Relaxed structures: GaAs0.375Sb0.625/In0.6875Ga0.3125As on GaAs0.375Sb0.625(001)

Each layer is strained to the substrate's lattice, and an alloy is one quasirandom cell.

Bulk In0.6875Ga0.3125As, strained in its (001) plane (16 As, 5 Ga and 11 In atoms), relaxed in r2SCAN+rVV10:
32
Lattice="8.3962 0 0 0 8.3962 0 0 0 11.9357" pbc="T T T"
In 4.215 4.214 0.663
In 8.379 4.217 0.659
Ga 4.22 8.376 0.667
In 8.382 8.375 0.664
As 2.212 0.001 2.118
As 6.19 8.384 2.148
As 2.098 4.195 2.182
As 6.297 4.203 2.213
In 2.141 2.094 3.731
In 6.257 2.093 3.74
In 2.143 6.301 3.721
In 6.259 6.3 3.73
As 0.002 2.089 5.248
As 8.391 6.308 5.218
As 4.21 6.2 5.34
As 4.196 2.203 5.371
Ga 4.215 4.221 6.81
In 8.377 4.216 6.795
In 4.216 8.383 6.791
In 8.373 8.379 6.788
As 2.202 4.296 8.238
As 6.192 4.198 8.319
As 2.097 8.3 8.292
As 6.293 0.003 8.373
In 2.131 2.103 9.698
Ga 6.255 2.096 9.706
Ga 2.136 6.299 9.691
Ga 6.264 6.301 9.698
As 0.003 6.285 10.992
As 8.295 2.108 11.073
As 4.199 6.387 11.106
As 4.29 2.003 11.187

A superlattice of the two layers (35 As, 30 Ga, 18 In and 13 Sb atoms), relaxed in r2SCAN:
96
Lattice="8.3962 0 0 0 8.3962 0 0 0 35.7115" pbc="T T T"
Ga 4.095 0.031 0.828
Ga 0.114 4.194 0.808
Ga 4.098 4.168 0.809
Ga 0.114 8.394 0.847
As 2.116 0.013 2.298
Sb 6.29 0.013 2.275
As 2.113 4.181 2.277
Sb 6.295 4.182 2.257
Ga 2.163 6.292 3.637
Ga 2.105 2.101 3.697
Ga 6.298 2.101 3.832
Ga 6.203 6.292 3.776
As 0.026 2.1 5.134
As 4.175 2.101 5.128
As 4.156 6.294 5.128
Sb 0.016 6.296 5.189
Ga 4.179 0.005 6.495
Ga 4.18 4.194 6.493
Ga 0.01 0.128 6.61
Ga 0.009 4.07 6.609
Sb 2.129 0.042 8.12
Sb 6.26 0.039 8.123
Sb 2.131 4.157 8.112
Sb 6.259 4.161 8.116
Ga 2.096 6.293 9.597
Ga 6.302 6.294 9.648
Ga 2.206 2.106 9.721
Ga 6.18 2.105 9.76
Sb 0.026 2.115 11.203
As 4.162 2.107 11.194
Sb 0.035 6.286 11.2
Sb 4.168 6.293 11.176
Ga 4.113 0.106 12.631
Ga 0.111 0.005 12.745
Ga 4.113 4.096 12.656
Ga 0.105 4.197 12.801
As 2.151 0.033 14.131
Sb 6.271 0.037 14.135
As 2.167 4.171 14.184
Sb 6.249 4.168 14.199
Ga 2.227 6.327 15.496
Ga 2.134 2.074 15.593
Ga 6.141 6.33 15.659
Ga 6.292 2.071 15.766
Sb 0.028 6.315 16.948
As 0.054 2.078 16.989
As 4.167 2.001 17.065
As 4.142 6.403 17.076
In 4.166 4.191 18.532
Ga 4.166 0.02 18.554
In 0.033 4.119 18.608
In 0.032 0.075 18.67
As 6.161 0.029 20.034
As 2.24 0.02 20.108
As 6.276 4.17 20.074
As 2.123 4.182 20.151
In 6.256 6.296 21.587
In 2.164 2.102 21.713
In 6.231 2.102 21.671
In 2.147 6.298 21.671
As 8.368 6.309 23.126
As 8.385 2.09 23.175
As 4.21 2.203 23.342
As 4.236 6.196 23.257
In 8.37 4.221 24.718
In 4.223 8.368 24.732
In 8.365 8.376 24.715
Ga 4.224 4.232 24.752
As 2.2 4.298 26.167
As 2.094 8.298 26.229
As 6.295 -0.001 26.316
As 6.196 4.201 26.254
In 2.133 2.106 27.642
Ga 6.256 2.1 27.642
Ga 2.137 6.294 27.632
Ga 6.265 6.296 27.634
As 8.393 6.269 28.921
As 8.288 2.122 29.015
As 4.301 2.01 29.138
As 4.209 6.376 29.051
Ga 4.236 8.37 30.542
In 8.363 8.364 30.504
In 4.238 4.216 30.574
In 8.356 4.226 30.555
As 2.189 8.384 31.928
As 6.212 8.359 32.039
As 2.092 4.202 32.052
As 6.305 4.218 32.17
In 2.1 2.061 33.535
In 6.295 2.057 33.643
In 2.124 6.326 33.562
In 6.28 6.325 33.709
As 0.051 2.071 35.177
As 4.147 2.086 35.159
As 0.064 6.318 35.191
As 4.141 6.307 35.229
